Relaxed point defects in NpN (Fm-3m)

Each is one defect in a periodic cell, named by the atoms that it adds and removes. Nearby atoms may have rearranged, and its site needn't be the most stable one. Unless it was free, the lattice is the bulk crystal's, which may come from another functional.

O in place of one N atom (N26Np27O, net moment 99.6 μB), relaxed in r2SCAN:
54
Lattice="7.4471 0 -7.4471 -7.4471 -7.4471 0 0 7.4471 -7.4471" pbc="T T T"
N 0.005 0.005 -12.412
O 2.482 2.482 -12.412
N 4.96 4.96 -12.412
Np 7.445 4.966 -12.412
Np 4.966 7.445 -12.412
Np -2.482 -2.482 -9.929
N 0.001 -2.483 -9.93
Np 2.482 -2.481 -9.928
N -2.483 0.001 -9.93
Np -0.001 -0.001 -9.929
N 2.482 0.005 -9.935
Np -2.481 2.482 -9.928
N 0.005 2.482 -9.935
Np 2.482 2.482 -9.915
N 4.96 2.482 -9.935
Np 7.445 2.482 -9.928
N 2.482 4.96 -9.935
Np 2.482 7.445 -9.928
N 2.482 2.482 -7.46
N 0.005 -4.965 -7.442
N -2.483 -2.483 -7.446
Np -0.001 -2.482 -7.448
N 2.482 -2.487 -7.442
N -4.965 0.005 -7.442
Np -2.482 -0.001 -7.448
N 0.001 0.001 -7.446
Np 2.482 -0.002 -7.449
N 4.964 0.001 -7.446
N -2.487 2.482 -7.442
Np -0.002 2.482 -7.449
Np 4.966 2.482 -7.449
N 0.001 4.964 -7.446
Np 2.482 4.966 -7.449
N -2.469 -4.965 -4.965
Np -0.014 -4.965 -4.965
N -4.965 -2.469 -4.965
Np -2.481 -2.481 -4.965
N 0.005 -2.487 -4.965
Np 2.482 -2.468 -4.965
Np -4.965 -0.014 -4.965
N -2.487 0.005 -4.965
Np -0.002 -0.002 -4.965
N 2.482 -0.013 -4.965
Np -2.468 2.482 -4.965
N -0.013 2.482 -4.965
Np 2.482 2.482 -4.965
N -4.965 -4.965 -2.469
N -2.483 -2.483 -2.483
Np -0.001 -2.482 -2.482
Np -2.482 -0.001 -2.482
N 0.001 0.001 -2.483
Np -4.965 -4.965 -0.014
Np -2.482 -2.482 -0.001
Np -0.001 -0.001 -0.001
